Relaxed structures: Cmcm HfSi2(010) on P63mc AlN(11-20)

2 cells of HfSi2(010) on 1 of AlN(11-20), with [10-1] along [0001]; the film is strained by +4.2% and −3.5% in the plane and +0.1% along its normal. The learned potential PET-MAD placed the film on the substrate, for up to three pairs of terminations. DFT then relaxed up to 6 Å on each side of the interface, with the rest of the substrate held and the rest of the film rigid, and the same atoms of each slab alone.

The strained slab of Cmcm HfSi2(010) alone (8 Hf and 16 Si atoms), relaxed in r2SCAN+rVV10:
24
Lattice="4.9718 0 0 0 5.3721 0 0 0 25.6" pbc="T T F"
Hf 0.353 1.333 6.649
Hf 2.839 4.019 6.649
Si 2.839 1.333 6.862
Si 0.353 4.019 6.862
Si 4.082 2.675 8.665
Si 1.596 5.361 8.665
Hf 1.596 2.675 9.539
Hf 4.082 5.361 9.539
Si 0.352 1.335 11.625
Si 2.838 1.329 11.628
Si 0.352 4.015 11.628
Si 2.838 4.021 11.625
Hf 4.078 2.678 13.726
Hf 1.592 5.364 13.726
Si 1.592 2.678 14.495
Si 4.078 5.364 14.495
Si 0.351 1.333 16.045
Si 2.837 4.019 16.045
Hf 2.838 1.331 16.736
Hf 0.352 4.017 16.736
Si 1.599 2.68 18.876
Si 4.086 2.671 18.881
Si 1.601 5.357 18.881
Si 4.084 5.366 18.876

The interface (24 Al, 8 Hf, 24 N and 16 Si atoms), relaxed in r2SCAN+rVV10:
72
Lattice="4.9718 0 0 0 5.3721 0 0 0 46.08" pbc="T T F"
N 3.107 0.896 7.015
N 0.623 4.478 7.016
Al 4.869 0.734 7.186
Al 2.385 4.64 7.183
N 0.591 1.79 8.536
Al 2.488 1.804 8.498
Al 0.001 3.568 8.497
N 3.077 3.582 8.534
N 3.063 0.905 10.091
Al 4.963 0.891 10.11
N 0.577 4.468 10.091
Al 2.478 4.482 10.109
N 0.582 1.79 11.643
Al 2.478 1.794 11.646
N 3.068 3.582 11.643
Al 4.963 3.579 11.645
N 3.066 0.895 13.192
Al 4.963 0.895 13.192
N 0.58 4.477 13.192
Al 2.478 4.477 13.192
N 0.58 1.791 14.743
Al 2.478 1.791 14.743
N 3.066 3.581 14.743
Al 4.963 3.581 14.743
N 3.066 0.895 16.293
Al 4.963 0.895 16.293
N 0.58 4.477 16.293
Al 2.478 4.477 16.293
N 0.58 1.791 17.844
Al 2.478 1.791 17.844
N 3.066 3.581 17.844
Al 4.963 3.581 17.844
N 3.067 0.898 19.401
Al 4.964 0.894 19.393
N 0.581 4.475 19.4
Al 2.478 4.478 19.393
N 0.583 1.789 20.943
N 3.069 3.584 20.943
Al 2.478 1.796 20.954
Al 4.964 3.577 20.954
N 3.078 0.892 22.507
Al 4.96 0.881 22.481
N 0.592 4.481 22.507
Al 2.474 4.492 22.481
N 0.617 1.803 23.963
N 3.102 3.568 23.96
Al 2.525 1.765 24.087
Al 0.037 3.608 24.084
Si 0.351 1.379 25.698
Si 2.874 3.971 25.706
Hf 2.879 1.297 26.977
Hf 0.415 4.073 26.976
Si 4.133 0.003 29.032
Si 1.644 2.686 29.034
Si 4.131 2.682 29.037
Si 1.646 5.367 29.05
Hf 0.402 1.342 31.162
Hf 2.888 4.028 31.162
Si 2.888 1.342 31.932
Si 0.402 4.028 31.932
Si 4.133 2.682 33.468
Si 1.647 5.368 33.468
Hf 1.648 2.684 34.241
Hf 4.134 5.37 34.241
Si 0.403 1.348 36.351
Si 2.888 1.335 36.352
Si 0.402 4.021 36.352
Si 2.889 4.034 36.351
Hf 4.125 2.683 38.421
Hf 1.639 5.369 38.421
Si 1.638 2.684 39.131
Si 4.124 5.37 39.131

The strained slab of Cmcm HfSi2(010) alone (8 Hf and 16 Si atoms), relaxed in r2SCAN+rVV10:
24
Lattice="4.9718 0 0 0 5.3721 0 0 0 25.92" pbc="T T F"
Si 0.491 1.345 6.534
Si 2.977 4.031 6.534
Hf 2.978 1.345 7.225
Hf 0.492 4.031 7.225
Si 1.736 0 9.314
Si 4.222 0.003 9.312
Si 1.736 2.689 9.312
Si 4.221 2.686 9.314
Hf 0.495 1.345 11.422
Hf 2.981 4.031 11.422
Si 2.981 1.345 12.191
Si 0.495 4.031 12.191
Si 4.226 2.685 13.728
Si 1.74 5.371 13.728
Hf 4.227 0.001 14.501
Hf 1.741 2.687 14.501
Si 2.981 1.338 16.612
Si 0.496 1.351 16.611
Si 0.495 4.024 16.612
Si 2.982 4.037 16.611
Hf 1.732 0.001 18.68
Hf 4.218 2.687 18.68
Si 4.218 0.001 19.39
Si 1.732 2.687 19.39

The interface (24 Al, 8 Hf, 24 N and 16 Si atoms), relaxed in r2SCAN+rVV10:
72
Lattice="4.9718 0 0 0 5.3721 0 0 0 44.8" pbc="T T F"
N 3.107 0.896 6.825
N 0.623 4.478 6.826
Al 4.869 0.734 6.996
Al 2.385 4.64 6.993
N 0.591 1.79 8.346
Al 2.488 1.804 8.308
Al 0.001 3.568 8.307
N 3.077 3.582 8.344
N 3.063 0.905 9.901
Al 4.963 0.891 9.92
N 0.577 4.468 9.901
Al 2.478 4.482 9.919
N 0.582 1.79 11.454
Al 2.478 1.794 11.456
N 3.068 3.582 11.453
Al 4.963 3.579 11.455
N 3.066 0.895 13.002
Al 4.963 0.895 13.002
N 0.58 4.477 13.002
Al 2.478 4.477 13.002
N 0.58 1.791 14.553
Al 2.478 1.791 14.553
N 3.066 3.581 14.553
Al 4.963 3.581 14.553
N 3.066 0.895 16.104
Al 4.963 0.895 16.104
N 0.58 4.477 16.104
Al 2.478 4.477 16.104
N 0.58 1.791 17.654
Al 2.478 1.791 17.654
N 3.066 3.581 17.654
Al 4.963 3.581 17.654
N 3.066 0.898 19.203
Al 4.964 0.894 19.21
N 0.58 4.475 19.204
Al 2.478 4.478 19.209
Al 2.477 1.799 20.746
Al 4.96 3.575 20.748
N 0.581 1.784 20.772
N 3.063 3.589 20.773
N 3.081 0.902 22.281
Al 4.965 0.871 22.331
N 0.582 4.468 22.287
Al 2.467 4.503 22.329
Al 2.505 1.811 23.798
Al 4.964 3.559 23.81
N 0.616 1.768 23.865
N 3.068 3.612 23.868
Si 0.423 1.399 25.7
Si 2.956 4.065 25.692
Si 2.988 1.125 25.999
Si 0.534 4.246 25.999
Hf 1.744 2.665 27.857
Hf 4.226 5.34 28.026
Si 4.232 2.655 28.715
Si 1.74 5.344 28.755
Si 2.986 1.326 30.295
Si 0.498 3.99 30.297
Hf 0.498 1.315 31.046
Hf 2.984 4.001 31.046
Si 1.741 2.659 33.142
Si 4.227 2.653 33.145
Si 1.741 5.339 33.145
Si 4.226 5.345 33.142
Hf 2.98 1.312 35.214
Hf 0.494 3.998 35.214
Si 0.494 1.312 36.056
Si 2.98 3.998 36.056
Si 1.737 2.653 37.804
Si 4.223 5.339 37.804
Hf 4.222 2.653 38.052
Hf 1.736 5.339 38.052

The strained slab of Cmcm HfSi2(010) alone (8 Hf and 16 Si atoms), relaxed in r2SCAN+rVV10:
24
Lattice="4.9718 0 0 0 5.3721 0 0 0 25.6" pbc="T T F"
Si 0.502 1.204 6.641
Si 2.995 1.419 6.641
Si 2.988 3.891 6.641
Si 0.509 4.106 6.64
Hf 1.713 2.665 8.842
Hf 4.199 5.351 8.843
Si 4.196 2.667 9.516
Si 1.71 5.353 9.516
Si 2.954 1.318 11.093
Si 0.469 4.004 11.093
Hf 0.469 1.319 11.874
Hf 2.954 4.005 11.874
Si 1.711 2.663 13.97
Si 4.197 2.657 13.973
Si 1.712 5.343 13.973
Si 4.197 5.349 13.97
Hf 2.951 1.316 16.041
Hf 0.465 4.002 16.041
Si 0.465 1.316 16.884
Si 2.951 4.002 16.884
Si 1.708 2.657 18.632
Si 4.194 5.343 18.632
Hf 4.193 2.657 18.88
Hf 1.707 5.343 18.88
